Relaxed surfaces of HfGe (P21/m)

Miller indices refer to the conventional cell with roughly a = 14.2 Å, b = 3.9 Å, c = 5.3 Å, beta = 100.6°. A slab's termination, or an adsorbate's site, needn't be the most stable one. Unless it was free, the lattice is the bulk crystal's, which may come from another functional.

A (410) slab (24 Ge and 24 Hf atoms), relaxed in r2SCAN:
48
Lattice="5.3343 0 0 2.73 20.9187 0 0 0 21.023" pbc="T T F"
Ge 3.566 11.872 7.34
Ge 0.515 1.423 7.396
Ge 4.858 6.639 7.356
Ge 2.254 17.113 7.372
Hf 4.648 9.292 7.822
Hf 3.367 14.514 7.799
Hf 7.468 19.763 7.837
Hf 0.626 4.081 7.864
Ge 3.214 4.719 7.936
Ge 1.906 9.934 7.885
Ge 5.951 15.167 7.903
Ge 4.882 20.406 7.949
Hf 2.036 7.205 8.236
Hf 6.09 12.431 8.193
Hf 4.813 17.667 8.222
Hf 3.296 1.985 8.259
Ge 3.515 8.929 10.142
Ge 2.226 14.166 10.12
Ge 4.786 3.7 10.177
Hf 4.697 6.421 10.232
Hf 3.421 11.648 10.21
Hf 7.473 16.871 10.235
Ge 3.312 19.393 10.151
Hf 0.643 1.185 10.262
Hf 2.039 4.253 10.813
Hf 6.097 9.48 10.791
Ge 6.009 12.201 10.846
Hf 4.817 14.716 10.761
Hf 6.051 19.948 10.788
Ge 3.234 1.734 10.903
Ge 1.945 6.972 10.881
Ge 4.878 17.427 10.872
Hf 4.704 3.47 12.83
Hf 3.424 8.696 12.787
Hf 2.164 13.916 12.764
Hf 3.377 19.152 12.801
Ge 4.843 0.734 13.119
Ge 3.554 5.967 13.138
Ge 2.246 11.182 13.087
Ge 3.308 16.414 13.074
Hf 2.093 1.387 13.224
Hf 6.146 6.609 13.201
Hf 4.834 11.82 13.159
Hf 6.057 17.057 13.186
Ge 4.945 14.478 13.627
Ge 1.894 4.029 13.683
Ge 5.937 9.262 13.667
Ge 5.936 19.707 13.651

A (410) slab with H added as an adsorbate (24 Ge, 1 H and 24 Hf atoms), relaxed in r2SCAN with the first 24 atoms held:
49
Lattice="5.3343 0 0 -2.6043 20.9187 0 0 0 21.023" pbc="T T F"
Ge 0.515 1.423 6.146
Ge -0.477 6.639 6.106
Ge 3.566 11.872 6.09
Ge 2.254 17.113 6.122
Hf 3.367 14.514 6.549
Hf 0.626 4.081 6.614
Hf -0.686 9.292 6.572
Ge 1.906 9.934 6.635
Hf 2.133 19.763 6.587
Ge 3.214 4.719 6.686
Ge 0.617 15.167 6.653
Ge -0.453 20.406 6.699
Hf 0.756 12.431 6.943
Hf 3.296 1.985 7.009
Hf 2.036 7.205 6.986
Hf -0.522 17.667 6.972
Ge 4.786 3.7 8.927
Ge 3.515 8.929 8.892
Ge 2.226 14.166 8.87
Ge -2.022 19.393 8.901
Hf 0.643 1.185 9.012
Hf -0.637 6.421 8.982
Hf 3.421 11.648 8.96
Hf 2.139 16.871 8.985
Hf 0.76 9.472 9.543
Hf -0.501 14.699 9.488
Hf 0.711 19.946 9.531
Ge 3.218 1.733 9.645
Hf 2.037 4.256 9.561
Ge 1.944 6.97 9.631
Ge 0.684 12.186 9.594
Ge -0.442 17.42 9.634
Hf 3.428 8.697 11.538
Hf 2.202 13.889 11.505
Hf 4.671 3.473 11.581
Hf -2.081 19.075 11.591
Ge -1.94 16.323 11.683
Ge 4.784 0.731 11.9
Ge 3.541 5.973 11.879
Hf 0.797 6.612 11.947
Ge 2.257 11.171 11.852
Hf -0.489 11.812 11.909
Hf 2.031 1.442 11.957
Hf 0.791 17.12 11.97
Ge 0.389 19.823 12.318
Ge 1.862 4.059 12.441
Ge 0.606 9.259 12.424
Ge -0.332 14.468 12.376
H 2.176 18.119 12.953

A (410) slab with H added as an adsorbate (24 Ge, 1 H and 24 Hf atoms), relaxed in r2SCAN with the first 24 atoms held:
49
Lattice="5.3343 0 0 -2.6043 20.9187 0 0 0 21.023" pbc="T T F"
Ge 0.515 1.423 6.146
Ge -0.477 6.639 6.106
Ge 3.566 11.872 6.09
Ge 2.254 17.113 6.122
Hf 3.367 14.514 6.549
Hf 0.626 4.081 6.614
Hf -0.686 9.292 6.572
Ge 1.906 9.934 6.635
Hf 2.133 19.763 6.587
Ge 3.214 4.719 6.686
Ge 0.617 15.167 6.653
Ge -0.453 20.406 6.699
Hf 0.756 12.431 6.943
Hf 3.296 1.985 7.009
Hf 2.036 7.205 6.986
Hf -0.522 17.667 6.972
Ge 4.786 3.7 8.927
Ge 3.515 8.929 8.892
Ge 2.226 14.166 8.87
Ge -2.022 19.393 8.901
Hf 0.643 1.185 9.012
Hf -0.637 6.421 8.982
Hf 3.421 11.648 8.96
Hf 2.139 16.871 8.985
Hf 0.759 9.482 9.541
Hf -0.519 14.717 9.511
Hf 0.724 19.951 9.522
Hf 2.031 4.247 9.556
Ge 1.946 6.971 9.632
Ge 0.674 12.203 9.598
Ge -0.455 17.423 9.62
Ge 3.223 1.735 9.714
Hf 3.416 8.721 11.54
Hf 2.165 13.935 11.515
Hf -1.963 19.167 11.539
Hf 4.685 3.52 11.582
Ge 4.828 0.743 11.823
Ge 2.237 11.204 11.84
Ge -2.013 16.429 11.835
Ge 3.53 5.997 11.907
Hf 0.787 6.639 11.948
Hf -0.508 11.836 11.909
Hf 0.738 17.069 11.927
Hf 2.073 1.395 12.183
Ge 1.889 4.087 12.416
Ge 0.596 9.283 12.415
Ge -0.393 14.491 12.375
Ge 0.62 19.71 12.363
H 2.225 1.307 14.022

A (410) slab with N added as an adsorbate (24 Ge, 24 Hf and 1 N atoms), relaxed in r2SCAN with the first 24 atoms held:
49
Lattice="5.3343 0 0 -2.6043 20.9187 0 0 0 21.023" pbc="T T F"
Ge 0.515 1.423 6.146
Ge -0.477 6.639 6.106
Ge 3.566 11.872 6.09
Ge 2.254 17.113 6.122
Hf 3.367 14.514 6.549
Hf 0.626 4.081 6.614
Hf -0.686 9.292 6.572
Ge 1.906 9.934 6.635
Hf 2.133 19.763 6.587
Ge 3.214 4.719 6.686
Ge 0.617 15.167 6.653
Ge -0.453 20.406 6.699
Hf 0.756 12.431 6.943
Hf 3.296 1.985 7.009
Hf 2.036 7.205 6.986
Hf -0.522 17.667 6.972
Ge 4.786 3.7 8.927
Ge 3.515 8.929 8.892
Ge 2.226 14.166 8.87
Ge -2.022 19.393 8.901
Hf 0.643 1.185 9.012
Hf -0.637 6.421 8.982
Hf 3.421 11.648 8.96
Hf 2.139 16.871 8.985
Hf 0.76 9.47 9.545
Hf -0.508 14.699 9.501
Hf 0.701 19.958 9.526
Hf 2.04 4.262 9.571
Ge 1.947 6.974 9.63
Ge 0.681 12.186 9.597
Ge -0.438 17.415 9.624
Ge 3.228 1.742 9.658
Hf 3.429 8.707 11.537
Hf 2.185 13.884 11.504
Hf 4.696 3.518 11.573
Ge -1.956 16.318 11.646
Hf -2.121 19.112 11.659
Ge 4.82 0.805 11.77
Ge 2.244 11.17 11.844
Ge 3.55 5.999 11.877
Hf -0.505 11.805 11.911
Hf 2.055 1.464 11.99
Hf 0.806 6.621 11.952
Hf 0.752 17.1 12.018
Ge 0.603 9.261 12.427
Ge -0.343 14.441 12.402
Ge 1.886 4.07 12.455
Ge 0.386 19.862 12.51
N 1.747 18.598 12.983
